Relaxed crystal structures

BaTiSe3 (Pnma), relaxed in r2SCAN+rVV10:
{"group": "Pnma", "cell": {"a": 8.901, "b": 3.898, "c": 14.716}, "sites": [["Ba", "4c", 0.433, 0.25, 0.8282], ["Ti", "4c", 0.1601, 0.25, 0.06], ["Se", "4c", 0.2802, 0.25, 0.2085], ["Se", "4c", 0.1757, 0.25, 0.4973], ["Se", "4c", 0.0238, 0.25, 0.898]]}

LaHfAsS2 (Pnma), relaxed in r2SCAN+rVV10:
{"group": "Pnma", "cell": {"a": 8.225, "b": 3.921, "c": 13.774}, "sites": [["La", "4c", 0.4134, 0.25, 0.8259], ["Hf", "4c", 0.1627, 0.25, 0.0543], ["S", "4c", 0.3102, 0.25, 0.2128], ["S", "4c", 0.1553, 0.25, 0.4918], ["As", "4c", 0.0315, 0.25, 0.8811]]}

BaZrSe3 (Pnma), relaxed in r2SCAN+rVV10:
{"group": "Pnma", "cell": {"a": 9.069, "b": 4.038, "c": 14.972}, "sites": [["Ba", "4c", 0.4326, 0.25, 0.8257], ["Zr", "4c", 0.1638, 0.25, 0.0597], ["Se", "4c", 0.2873, 0.25, 0.2143], ["Se", "4c", 0.1676, 0.25, 0.4948], ["Se", "4c", 0.0257, 0.25, 0.8939]]}

RaHfSe3 (Pnma), relaxed in r2SCAN+rVV10:
{"group": "Pnma", "cell": {"a": 9.184, "b": 4.033, "c": 15.243}, "sites": [["Ra", "4c", 0.4325, 0.25, 0.827], ["Hf", "4c", 0.1602, 0.25, 0.0587], ["Se", "4c", 0.2815, 0.25, 0.2093], ["Se", "4c", 0.1742, 0.25, 0.4972], ["Se", "4c", 0.0261, 0.25, 0.897]]}

BaHfSe2S (Pnma), relaxed in r2SCAN+rVV10:
{"group": "Pnma", "cell": {"a": 9.212, "b": 3.944, "c": 14.509}, "sites": [["Ba", "4c", 0.4531, 0.25, 0.8231], ["Hf", "4c", 0.1555, 0.25, 0.0553], ["Se", "4c", 0.2719, 0.25, 0.2159], ["Se", "4c", 0.1732, 0.25, 0.4897], ["S", "4c", 0.0125, 0.25, 0.9007]]}

BaHfTeSe2 (Pnma), relaxed in r2SCAN+rVV10:
{"group": "Pnma", "cell": {"a": 9.122, "b": 4.094, "c": 15.5}, "sites": [["Ba", "4c", 0.4232, 0.25, 0.8274], ["Hf", "4c", 0.1806, 0.25, 0.062], ["Se", "4c", 0.2965, 0.25, 0.2106], ["Se", "4c", 0.1635, 0.25, 0.4992], ["Te", "4c", 0.0329, 0.25, 0.8905]]}
